Relaxed surfaces of Lu2I2Cl (C2/m)

Miller indices refer to the conventional cell with roughly a = 16.9 Å, b = 3.9 Å, c = 11.7 Å, beta = 123.7°. A slab's termination, or an adsorbate's site, needn't be the most stable one. Unless it was free, the lattice is the bulk crystal's, which may come from another functional.

A (40-1) slab (6 Cl, 12 I and 12 Lu atoms), relaxed in r2SCAN+rVV10:
30
Lattice="3.8622 0 0 1.9311 20.2737 0 0 0 30.4821" pbc="T T F"
I 3.862 2.711 7.597
I 3.862 19.238 9.289
Cl 3.862 5.808 9.442
Lu 1.931 3.956 9.687
Lu 3.862 1.066 10.076
I 1.931 8.045 11.501
I 1.931 11.763 11.764
Lu 3.862 5.684 12.128
Lu 1.931 2.631 12.505
Cl 3.862 0.661 12.622
Cl 1.931 14.746 13.66
Lu 3.862 12.864 13.84
Lu 1.931 9.828 14.164
I 3.862 3.755 14.541
I 3.862 7.452 14.775
I 3.862 16.962 15.707
I 1.931 0.384 15.941
Lu 1.931 14.586 16.318
Lu 3.862 11.55 16.642
Cl 1.931 9.668 16.822
Cl 1.931 3.479 17.86
Lu 3.862 1.509 17.978
Lu 3.862 18.729 18.354
I 1.931 12.651 18.718
I 1.931 16.368 18.981
Lu 1.931 3.073 20.406
Lu 3.862 0.184 20.795
Cl 3.862 18.605 21.04
I 3.862 5.175 21.193
I 1.931 1.429 22.885

A (40-3) slab (6 Cl, 12 I and 12 Lu atoms), relaxed in r2SCAN+rVV10:
30
Lattice="3.8622 0 0 1.9311 22.7322 0 0 0 29.0505" pbc="T T F"
Cl 1.931 2.931 7.832
I 3.862 22.183 8.753
I 3.862 6.568 8.922
Lu 3.862 1.688 9.386
Lu 1.931 4.529 9.858
I 3.862 19.491 11.335
Cl 1.931 16.486 11.587
Lu 3.862 22.621 11.829
Lu 3.862 2.864 12.269
I 1.931 13.073 12.494
I 1.931 5.251 12.746
Lu 3.862 15.343 13.094
Lu 1.931 18.335 13.503
Cl 1.931 1.752 13.753
I 1.931 21.486 13.998
I 1.931 10.38 15.052
Cl 3.862 7.381 15.297
Lu 1.931 13.53 15.547
Lu 3.862 16.523 15.956
I 3.862 3.883 16.305
I 1.931 18.792 16.556
Lu 1.931 6.269 16.781
Lu 3.862 9.244 17.222
Cl 1.931 15.38 17.463
I 3.862 12.374 17.716
Lu 3.862 4.604 19.192
Lu 1.931 7.445 19.664
I 1.931 2.565 20.129
I 3.862 9.683 20.297
Cl 3.862 6.202 21.218

A (20-1) slab (4 Cl, 8 I and 8 Lu atoms), relaxed in r2SCAN+rVV10:
20
Lattice="3.8622 0 0 1.9311 9.8593 0 0 0 29.6576" pbc="T T F"
I 3.862 3.72 7.59
Cl 3.862 7.22 8.028
I 3.862 0.247 8.937
Lu 1.931 5.596 9.006
Lu 3.862 8.222 10.493
Lu 3.862 2.98 10.584
Lu 1.931 5.597 12.105
I 1.931 1.099 12.155
Cl 3.862 3.968 13.047
I 3.862 7.504 13.475
I 1.931 5.036 16.183
Cl 1.931 8.572 16.61
I 1.931 1.582 17.502
Lu 3.862 6.943 17.553
Lu 1.931 9.56 19.074
Lu 1.931 4.318 19.165
I 3.862 2.433 20.72
Lu 3.862 6.944 20.651
Cl 1.931 5.32 21.629
I 1.931 8.821 22.068

A (60-1) slab (8 Cl, 16 I and 16 Lu atoms), relaxed in r2SCAN+rVV10 with the first 28 atoms held:
40
Lattice="3.8622 0 0 1.9311 31.8829 0 0 0 30.1659" pbc="T T F"
I 1.931 7.094 12.168
Cl 1.931 31.59 12.347
Lu 1.931 1.59 12.42
Lu 1.931 20.285 12.39
Lu 3.862 4.668 12.482
Lu 3.862 23.362 12.452
Cl 1.931 25.245 12.524
I 3.862 17.859 12.704
I 1.931 10.711 12.914
I 3.862 2.459 14.605
I 3.862 27.194 14.815
Lu 1.931 8.502 15.036
Cl 1.931 19.807 14.994
Lu 3.862 11.58 15.099
Lu 3.862 21.69 15.067
Lu 1.931 24.768 15.129
Cl 1.931 13.463 15.171
I 3.862 6.076 15.351
I 3.862 30.811 15.561
I 1.931 22.559 17.252
I 3.862 15.411 17.462
Cl 1.931 8.025 17.641
Lu 3.862 9.907 17.714
Lu 3.862 28.602 17.683
Lu 1.931 31.68 17.746
Cl 1.931 1.68 17.818
Lu 1.931 12.985 17.776
I 1.931 26.176 17.997
I 3.862 2.306 7.585
I 3.862 30.24 8.838
Lu 3.862 0.368 9.835
Lu 1.931 3.284 9.818
Cl 3.862 5.15 9.829
I 1.931 22.328 10.211
I 1.931 10.942 19.955
Lu 1.931 1.019 20.331
Cl 3.862 28.12 20.337
Lu 1.931 29.985 20.348
I 3.862 3.03 21.328
I 3.862 30.964 22.581
